Relaxed point defects in ScAgSe2 (R3m)

Each is one defect in a periodic cell, named by the atoms that it adds and removes. Nearby atoms may have rearranged, and its site needn't be the most stable one. Unless it was free, the lattice is the bulk crystal's, which may come from another functional.

One Ag vacancy (Ag15Sc16Se32), relaxed in r2SCAN+rVV10:
63
Lattice="7.7987 -4.5026 -7.1133 0 9.0051 -7.1133 15.5973 9.0051 -7.1133" pbc="T T T"
Ag 17.543 10.129 -18.271
Ag 21.456 10.195 -18.263
Ag 19.557 13.484 -18.263
Se 11.708 6.759 -15.738
Se 15.597 6.763 -15.736
Se 19.487 6.759 -15.738
Se 13.656 10.126 -15.736
Se 17.539 10.126 -15.736
Se 15.597 13.496 -15.738
Sc 13.647 7.879 -14.294
Sc 17.548 7.879 -14.294
Sc 21.444 7.851 -14.283
Sc 15.597 11.258 -14.294
Sc 19.493 11.254 -14.31
Sc 17.521 14.646 -14.283
Sc 7.799 4.503 -14.203
Se 9.737 5.622 -12.691
Se 13.645 5.629 -12.695
Se 17.549 5.629 -12.695
Se 21.457 5.622 -12.691
Se 11.698 9.003 -12.695
Se 15.597 9.005 -12.693
Se 19.497 9.003 -12.695
Se 13.65 12.384 -12.695
Se 17.545 12.384 -12.695
Se 15.597 15.772 -12.691
Ag 13.651 1.124 -11.158
Ag 15.597 4.484 -11.153
Ag 7.799 11.261 -11.158
Ag 11.682 11.266 -11.153
Ag 9.739 1.19 -11.149
Ag 11.637 4.479 -11.149
Ag 5.9 7.839 -11.149
Ag 9.697 7.839 -11.149
Ag 13.637 7.873 -11.127
Ag 17.558 7.873 -11.127
Ag 15.597 11.269 -11.127
Se 7.799 4.503 -8.705
Se 7.799 -2.27 -8.597
Se 5.836 1.104 -8.62
Se 9.762 1.104 -8.62
Se 3.874 4.502 -8.62
Se 11.723 4.502 -8.62
Se 1.933 7.889 -8.597
Se 5.837 7.902 -8.62
Se 9.76 7.902 -8.62
Se 13.664 7.889 -8.597
Sc 7.799 2.305 -7.256
Sc 5.895 5.602 -7.256
Sc 9.702 5.602 -7.256
Sc 9.751 -1.155 -7.17
Sc 11.702 2.249 -7.196
Sc 13.674 5.64 -7.17
Sc 3.876 9.022 -7.17
Sc 7.799 9.009 -7.196
Sc 11.722 9.022 -7.17
Se 7.799 0.02 -5.608
Se 5.851 3.378 -5.61
Se 9.747 3.378 -5.61
Se 3.917 6.744 -5.608
Se 11.68 6.744 -5.608
Se 7.799 6.752 -5.61
Ag 3.916 2.261 -4.04
